Relaxed point defects in BiLi3O4 (P2/c)

Each is one defect in a periodic cell, named by the atoms that it adds and removes. Nearby atoms may have rearranged, and its site needn't be the most stable one. Unless it was free, the lattice is the bulk crystal's, which may come from another functional.

One O vacancy (Bi12Li36O47), relaxed in r2SCAN+rVV10:
95
Lattice="1.7924 0 10.0398 6.8451 -6.237 -4.9096 11.8978 0 -19.8591" pbc="T T T"
Li 14.834 -2.68 -21.072
O 18.289 -5.519 -19.841
O 15.699 -3.921 -19.717
Li 14.043 -3.541 -18.586
Bi 16.627 -5.32 -18.537
O 14.92 -2.342 -17.254
O 12.376 -0.796 -17.267
O 14.968 -5.598 -17.237
Li 13.159 -2.538 -16.157
Bi 10.633 -0.918 -16.151
Li 13.204 -5.219 -16.098
Li 15.773 -3.834 -16.05
Li 18.402 -5.234 -15.901
O 11.502 -2.303 -14.897
O 16.6 -5.577 -14.844
O 14.038 -3.926 -14.753
Li 9.921 -2.397 -13.661
Bi 14.932 -5.316 -13.563
Li 12.382 -3.526 -13.618
Li 14.957 -2.394 -13.528
Li 12.371 -0.958 -13.548
O 10.687 -3.932 -12.46
O 15.827 -3.927 -12.367
O 10.614 -0.692 -12.439
O 13.275 -5.599 -12.282
O 13.193 -2.286 -12.207
O 18.431 -5.565 -12.141
Bi 8.968 -0.953 -11.151
Li 11.523 -5.306 -11.108
Li 16.686 -5.319 -11.054
Li 14.102 -3.789 -11.058
Li 11.522 -2.737 -11.132
Bi 14.097 -0.885 -11.009
O 9.77 -5.594 -9.959
O 9.881 -2.325 -9.972
O 14.914 -5.592 -9.87
O 14.993 -2.326 -9.859
O 7.299 -0.738 -9.854
O 12.361 -3.915 -9.784
O 12.551 -0.484 -9.633
Bi 13.248 -5.29 -8.583
Li 10.713 -3.486 -8.635
Li 8.177 -2.406 -8.615
Li 10.796 -0.83 -8.628
Li 13.33 -2.345 -8.512
O 9.043 -3.898 -7.492
O 8.922 -0.681 -7.451
O 14.157 -3.924 -7.378
O 6.382 -2.333 -7.375
O 11.592 -5.629 -7.299
O 11.535 -2.334 -7.286
Li 7.205 -3.843 -6.175
Li 9.877 -2.681 -6.208
Bi 7.265 -0.95 -6.165
Li 9.849 -5.288 -6.125
Li 12.431 -3.797 -6.077
O 8.18 -5.567 -5.042
O 13.264 -5.617 -4.891
O 5.499 -3.849 -4.907
O 8.136 -2.35 -4.948
O 5.581 -0.659 -4.894
O 10.75 -3.922 -4.83
O 10.77 -0.687 -4.761
Li 6.102 -2.266 -3.894
Li 9.245 -3.388 -3.804
Li 3.79 -0.953 -3.692
Bi 11.596 -5.329 -3.612
Bi 6.586 -5.073 -3.566
Li 8.955 -0.914 -3.59
O 2.07 -0.708 -2.557
O 7.229 -0.675 -2.504
O 4.744 -2.396 -2.395
O 9.915 -5.583 -2.325
O 9.775 -2.353 -2.255
Bi 5.603 -0.969 -1.192
Li 5.301 -3.874 -1.099
Li 10.682 -3.869 -1.128
Li 8.175 -5.587 -0.935
Li 8.306 -2.464 -0.804
O 6.503 -2.393 -0.039
O 3.952 -0.717 0.112
O 9.01 -3.973 0.176
Li 4.694 -2.426 1.324
Li 2.137 -0.951 1.295
Bi 9.93 -5.318 1.411
Li 7.309 -3.659 1.355
Li 7.306 -0.977 1.391
O 5.612 -3.925 2.509
O 5.562 -0.687 2.507
O 8.242 -5.542 2.666
Li 6.462 -2.707 3.815
Bi 3.902 -0.955 3.804
O 4.781 -2.336 5.006
O 2.243 -0.685 5.111
Li 5.622 -3.63 6.289
